Relaxed structures from a DFT study of gaseous GaHCl; name: chlorohydridogallium

They can include metastable forms and fragments. An ion may have rearranged or come apart. Learned potentials proposed many of the starting structures.

The neutral form of GaHCl (1 Cl, 1 Ga and 1 H atoms, doublet), relaxed in ωB97X-D3(BJ):
3
pbc="F F F"
Ga -0.595 0.339 -0.005
H 0.19 0.67 -1.354
Cl 0.405 -1.008 1.359

The cation of GaHCl (1 Cl, 1 Ga and 1 H atoms, charge +1, singlet), relaxed in ωB97X-D3(BJ):
3
pbc="F F F"
Ga -0.024 0.092 -0.14
H -0.238 0.913 -1.392
Cl 0.262 -1.005 1.532

The anion of GaHCl (1 Cl, 1 Ga and 1 H atoms, charge -1, singlet), relaxed in ωB97X-D3(BJ):
3
pbc="F F F"
Ga -0.832 0.459 -0.009
H 0.307 0.565 -1.279
Cl 0.526 -1.024 1.288
